Relaxed crystal structures

Eu3Cu2Be2P4 (P-3m1), relaxed in r2SCAN:
{"group": "P-3m1", "cell": {"a": 3.94, "c": 14.988}, "sites": [["Eu", "1a", 0, 0, 0], ["Eu", "2c", 0, 0, 0.2801], ["Cu", "2d", "1/3", "2/3", 0.1401], ["Be", "2d", "1/3", "2/3", 0.5543], ["P", "2d", "1/3", "2/3", 0.4068], ["P", "2d", "1/3", "2/3", 0.8595]]}

K2Cu3P2 (R-3m), relaxed in r2SCAN:
{"group": "R-3m", "cell": {"a": 5.321, "c": 22.37}, "sites": [["K", "6c", 0, 0, 0.1089], ["Cu", "9e", 0.5, 0, 0], ["P", "6c", 0, 0, 0.2618]]}

Sc2CuP2 (P63/mmc), relaxed in PBE:
{"group": "P6_3/mmc", "cell": {"a": 3.854, "c": 13.028}, "sites": [["Sc", "4f", "1/3", "2/3", 0.1079], ["Cu", "2b", 0, 0, 0.25], ["P", "2a", 0, 0, 0], ["P", "2d", "1/3", "2/3", 0.75]]}

Sc2Hf2CuP4 (P-6m2), relaxed in r2SCAN:
{"group": "P-6m2", "cell": {"a": 3.752, "c": 12.739}, "sites": [["Cu", "1a", 0, 0, 0], ["P", "1e", "2/3", "1/3", 0], ["Sc", "2h", "1/3", "2/3", 0.1468], ["P", "2g", 0, 0, 0.2608], ["Hf", "2i", "2/3", "1/3", 0.373], ["P", "1d", "1/3", "2/3", 0.5]]}

Sc2Ti2CuP4 (P-6m2), relaxed in r2SCAN:
{"group": "P-6m2", "cell": {"a": 3.699, "c": 12.343}, "sites": [["Cu", "1a", 0, 0, 0], ["P", "1e", "2/3", "1/3", 0], ["Sc", "2h", "1/3", "2/3", 0.1535], ["P", "2g", 0, 0, 0.2732], ["Ti", "2i", "2/3", "1/3", 0.3793], ["P", "1d", "1/3", "2/3", 0.5]]}

Mg2Hf2CuP4 (P-6m2), relaxed in r2SCAN:
{"group": "P-6m2", "cell": {"a": 3.791, "c": 12.731}, "sites": [["Cu", "1a", 0, 0, 0], ["P", "1e", "2/3", "1/3", 0], ["Mg", "2h", "1/3", "2/3", 0.1432], ["P", "2g", 0, 0, 0.2635], ["Hf", "2i", "2/3", "1/3", 0.3769], ["P", "1d", "1/3", "2/3", 0.5]]}

Hf4CuP4 (P-6m2), relaxed in r2SCAN:
{"group": "P-6m2", "cell": {"a": 3.741, "c": 12.533}, "sites": [["Cu", "1a", 0, 0, 0], ["P", "1e", "2/3", "1/3", 0], ["Hf", "2h", "1/3", "2/3", 0.1492], ["P", "2g", 0, 0, 0.2595], ["Hf", "2i", "2/3", "1/3", 0.3697], ["P", "1d", "1/3", "2/3", 0.5]]}

Sc2Nb2CuP4 (P-6m2), relaxed in r2SCAN:
{"group": "P-6m2", "cell": {"a": 3.705, "c": 12.43}, "sites": [["Cu", "1a", 0, 0, 0], ["P", "1e", "2/3", "1/3", 0], ["Sc", "2h", "1/3", "2/3", 0.1534], ["P", "2g", 0, 0, 0.2667], ["Nb", "2i", "2/3", "1/3", 0.3734], ["P", "1d", "1/3", "2/3", 0.5]]}

Sc2HfCuP3 (P-6m2), relaxed in PBE:
{"group": "P-6m2", "cell": {"a": 3.816, "c": 9.425}, "sites": [["Cu", "1a", 0, 0, 0], ["P", "1e", "2/3", "1/3", 0], ["Sc", "2h", "1/3", "2/3", 0.199], ["P", "2g", 0, 0, 0.3427], ["Hf", "1f", "2/3", "1/3", 0.5]]}

Sc2Zr2CuP4 (P-6m2), relaxed in r2SCAN:
{"group": "P-6m2", "cell": {"a": 3.771, "c": 12.849}, "sites": [["Cu", "1a", 0, 0, 0], ["P", "1e", "2/3", "1/3", 0], ["Sc", "2h", "1/3", "2/3", 0.1455], ["P", "2g", 0, 0, 0.2569], ["Zr", "2i", "2/3", "1/3", 0.3714], ["P", "1d", "1/3", "2/3", 0.5]]}

Sc3ZrP4 (C2/m), relaxed in r2SCAN:
{"group": "C2/m", "cell": {"a": 12.44, "b": 3.75, "c": 6.497, "beta": 100.09}, "sites": [["Zr", "2a", 0, 0, 0], ["Sc", "2d", 0, 0.5, 0.5], ["Sc", "4i", 0.7505, 0, 0.2506], ["P", "4i", 0.1249, 0, 0.3747], ["P", "4i", 0.3748, 0, 0.125]]}
